Relaxed surfaces of ZnMn4O5 (I-4)

Miller indices refer to the conventional cell with roughly a = 7.4 Å, c = 4.7 Å. A slab's termination, or an adsorbate's site, needn't be the most stable one. Unless it was free, the lattice is the bulk crystal's, which may come from another functional.

A (210) slab (28 Mn, 35 O and 7 Zn atoms), relaxed in r2SCAN+U:
70
Lattice="4.6971 0 0 0 16.6811 0 0 0 24.3009" pbc="T T F"
O 3.488 0.196 7.235
O 3.408 6.877 7.245
O 3.434 13.562 7.168
Mn 2.507 1.858 7.323
O 3.492 3.532 7.256
O 3.425 10.166 7.268
Mn 2.511 11.872 7.298
Mn 2.483 5.192 7.379
Mn 2.489 15.245 7.359
Zn 2.605 8.526 7.488
Mn 4.665 13.506 8.75
O 1.121 1.876 8.82
Zn 4.678 3.488 8.798
Mn 4.694 6.807 8.805
O 1.174 8.489 8.816
O 1.164 11.854 8.821
Mn 4.688 0.163 8.867
O 1.12 5.097 8.865
Mn 0.012 10.179 8.857
O 1.17 15.168 8.881
O 3.541 3.446 10.446
O 3.464 0.068 10.515
Mn 2.329 1.785 10.476
Mn 2.342 5.114 10.543
O 3.52 6.785 10.514
Mn 2.334 8.452 10.514
O 3.534 10.125 10.548
Mn 2.332 11.797 10.515
O 3.47 13.508 10.458
Zn 2.337 15.125 10.493
Mn 4.68 3.413 12.128
O 1.115 11.705 12.145
Mn 4.67 13.422 12.101
O 1.186 15.086 12.09
Mn 4.68 0.074 12.178
O 1.168 1.743 12.153
O 1.186 5.082 12.216
Mn 4.67 6.747 12.205
O 1.115 8.463 12.161
Zn 4.678 10.084 12.153
Mn 2.329 1.702 13.83
O 3.464 3.419 13.791
Zn 2.337 5.044 13.813
O 3.47 6.66 13.848
Mn 2.332 8.372 13.791
O 3.534 10.044 13.759
Mn 2.334 11.716 13.792
O 3.52 13.383 13.792
Mn 2.342 15.054 13.763
O 3.54 0.041 13.86
Mn 4.688 3.324 15.439
O 1.17 5 15.425
Mn 0.013 9.989 15.449
O 1.12 15.072 15.441
Zn 4.678 -0.001 15.508
O 1.121 1.611 15.486
O 1.164 8.314 15.486
O 1.174 11.679 15.491
Mn 4.693 13.361 15.501
Mn 4.666 6.662 15.556
Zn 2.605 11.643 16.818
Mn 2.489 4.923 16.946
Mn 2.482 14.976 16.927
Mn 2.508 1.629 16.983
Mn 2.511 8.296 17.008
O 3.425 10.003 17.038
O 3.488 3.29 17.071
O 3.434 6.606 17.138
O 3.408 13.292 17.062
O 3.492 16.636 17.051

A (132) slab (28 Mn, 35 O and 7 Zn atoms), relaxed in r2SCAN+U with the first 30 atoms held:
70
Lattice="5.8027 0 0 -2.1246 13.5206 0 0 0 24.2794" pbc="T T F"
O 3.845 3.301 10.442
O 1.924 0.64 10.493
Mn 1.881 2.685 10.466
Mn 3.794 5.338 10.499
O -0.066 6.019 10.535
Mn -0.109 8.054 10.499
O 1.807 8.805 10.48
Zn 1.779 10.777 10.489
O 3.64 11.44 10.472
Mn 3.667 13.499 10.478
O 0.918 3.418 12.131
Zn 0.891 5.39 12.14
O 2.752 6.053 12.123
Mn 2.778 8.112 12.129
O -1.089 8.774 12.145
Mn -1.132 10.818 12.117
O 0.832 11.434 12.094
Mn 0.781 13.471 12.15
O 4.848 0.632 12.186
Mn 4.805 2.667 12.15
O -0.056 6.047 13.745
Zn 0.002 0.003 13.792
O 1.863 0.666 13.775
Mn 1.89 2.725 13.78
O 3.825 3.387 13.796
Mn 3.782 5.431 13.769
Mn -0.107 8.084 13.801
O 1.835 8.766 13.837
Mn 1.792 10.801 13.801
O 3.708 11.552 13.782
O 1.898 0.589 7.205
O -0.173 6.086 7.227
O 1.692 8.765 7.201
O 3.65 11.464 7.214
O 3.797 3.3 7.258
Mn 3.909 5.222 7.345
Mn 1.891 10.679 7.302
Mn -2.012 13.374 7.319
Mn 2.046 2.494 7.35
Zn 0.076 7.905 7.47
O 4.812 0.68 8.815
Zn 4.794 2.649 8.803
O 0.853 3.307 8.794
Mn 0.877 5.357 8.799
O 2.801 6.04 8.829
Mn 2.77 8.083 8.774
O -1.088 8.718 8.795
Mn -1.123 10.755 8.802
Mn 0.781 13.439 8.826
O 0.816 11.409 8.874
Mn 2.91 0.039 15.435
O 4.858 0.681 15.404
O 2.799 6.169 15.441
O -1.17 8.822 15.431
Mn 4.823 2.718 15.489
O 0.953 3.389 15.5
Mn 0.887 5.421 15.507
Zn 2.782 8.134 15.479
Mn -1.122 10.874 15.463
O 0.809 11.523 15.463
Zn 2.144 2.582 16.817
Mn -0.004 8.133 16.921
O 3.749 3.469 17.049
Mn 3.908 5.407 16.95
O -0.154 6.207 17.043
O 1.799 8.822 17.016
Mn 1.92 10.747 16.972
Mn -1.984 13.462 16.969
O 1.898 0.762 17.054
O 3.672 11.553 17.083
